Relaxed surfaces of YLuO3 (P3m1)

Miller indices refer to the conventional cell with roughly a = 3.6 Å, c = 5.8 Å. A slab's termination, or an adsorbate's site, needn't be the most stable one. Unless it was free, the lattice is the bulk crystal's, which may come from another functional.

A (0001) slab (3 Lu, 9 O and 3 Y atoms), relaxed in r2SCAN with the first 5 atoms held:
15
Lattice="3.6118 0 0 -1.8059 3.1279 0 0 0 30.9981" pbc="T T F"
O 0 2.085 13.45
Lu 1.806 1.043 13.981
O 0 0 15.468
Y 0 2.085 16.872
O 1.806 1.043 17.548
O 0 2.085 7.579
Lu 1.806 1.043 8.201
O 0 0 9.639
Y 0 2.085 11.099
O 1.806 1.043 11.721
O 0 2.085 19.214
Lu 1.806 1.043 19.803
O 0 0 21.225
Y 0 2.085 22.699
O 1.806 1.043 23.362

A (11-20) slab (6 Lu, 18 O and 6 Y atoms), relaxed in r2SCAN:
30
Lattice="5.8004 0 0 0 6.2557 0 0 0 24.3294" pbc="T T F"
O 2.185 2.044 7.54
O 3.8 4.131 7.527
Y 1.616 4.11 7.663
Lu 4.344 2.023 7.872
O 5.673 0.179 7.975
O 0.067 3.138 9.253
Lu 4.368 5.223 9.304
Y 1.413 1.06 9.378
O 2.106 5.187 9.387
O 3.71 1.068 9.579
O 3.804 4.146 11.168
O 5.789 0.003 11.314
O 2.049 2.1 11.304
Y 1.407 4.187 11.252
Lu 4.294 2.059 11.387
Lu 4.294 5.187 12.942
O 5.789 3.131 13.015
O 2.049 5.228 13.025
Y 1.407 1.059 13.077
O 3.804 1.018 13.161
O 3.71 4.196 14.75
O 2.106 2.059 14.943
Lu 4.368 2.095 15.025
Y 1.413 4.188 14.951
O 0.067 0.01 15.076
O 5.673 3.307 16.355
Lu 4.344 5.151 16.457
Y 1.616 0.983 16.667
O 3.8 1.003 16.803
O 2.185 5.172 16.79

A (01-11) slab (6 Lu, 18 O and 6 Y atoms), relaxed in r2SCAN with the first 12 atoms held:
30
Lattice="3.6118 0 0 -1.8059 6.59 0 0 0 30.7915" pbc="T T F"
O 1.806 4.322 12.129
O 0 0.221 13.156
Lu 1.806 1.183 13.822
O 0 2.987 14.034
Y 1.806 4.716 14.285
O 0 5.806 14.882
O 1.806 1.705 15.909
Lu 0 2.667 16.575
O 1.806 4.471 16.787
Y 0 6.201 17.039
O 0 0.701 17.635
O 0 3.19 18.662
O 1.806 3.756 7.662
Lu 0 4.7 8.338
O 0 0.138 8.667
Y 1.806 1.746 8.793
O 0 2.824 9.416
O 0 5.289 10.402
Lu 1.806 6.293 11.02
O 1.806 1.501 11.255
Y 0 3.237 11.538
Lu 1.806 4.153 19.286
O 0 5.961 19.596
Y 0 1.123 19.806
O 1.806 2.219 20.413
O 1.806 4.672 21.359
Lu 0 5.676 21.976
O 0 0.734 22.193
Y 1.806 2.744 22.53
O 0 3.805 23.164

A (10-11) slab (12 Lu, 36 O and 12 Y atoms), relaxed in r2SCAN with the first 30 atoms held:
60
Lattice="3.6118 0 0 0 13.18 0 0 0 31.9279" pbc="T T F"
Y 0 4.378 12.027
Y 1.806 10.968 12.027
O 0 2.153 13.196
O 0 6.472 13.156
O 1.806 8.743 13.196
O 1.806 13.062 13.156
O 1.806 4.478 13.266
O 0 11.068 13.266
Lu 1.806 6.445 14.326
Lu 0 13.035 14.326
Y 1.806 2.894 14.78
Y 0 9.484 14.78
O 1.806 0.669 15.949
O 1.806 4.988 15.909
O 0 7.259 15.949
O 0 11.578 15.909
O 0 2.994 16.019
O 1.806 9.584 16.019
Lu 0 4.96 17.079
Lu 1.806 11.55 17.079
Y 0 1.409 17.533
Y 1.806 7.999 17.533
O 0 3.503 18.662
O 1.806 5.774 18.702
O 1.806 10.093 18.662
O 0 12.364 18.702
O 1.806 1.509 18.772
O 0 8.099 18.772
Lu 1.806 3.475 19.832
Lu 0 10.065 19.832
O 1.806 4.037 8.112
O 1.806 11.16 8.227
O 0 7.923 8.322
Y 1.806 6.104 8.902
Lu 1.806 9.18 8.879
Lu 0 3.283 9.105
Y 0 12.165 9.223
O 0 1.255 9.94
O 0 5.375 9.95
O 0 10.053 10.48
O 1.806 12.474 10.524
O 1.806 7.663 10.562
O 1.806 3.343 10.766
Lu 1.806 1.276 11.44
Lu 0 8.01 11.667
Y 1.806 13.028 20.25
Y 0 6.587 20.455
O 0 4.498 21.14
O 0 8.623 21.332
O 0 0.139 21.379
O 1.806 10.935 21.448
O 1.806 2.406 21.83
O 1.806 6.65 22.003
Lu 1.806 8.884 22.606
Y 1.806 4.538 22.81
Lu 0 1.713 22.908
Y 0 11.812 23.097
O 1.806 0.005 23.587
O 0 9.767 23.674
O 0 3.675 23.778
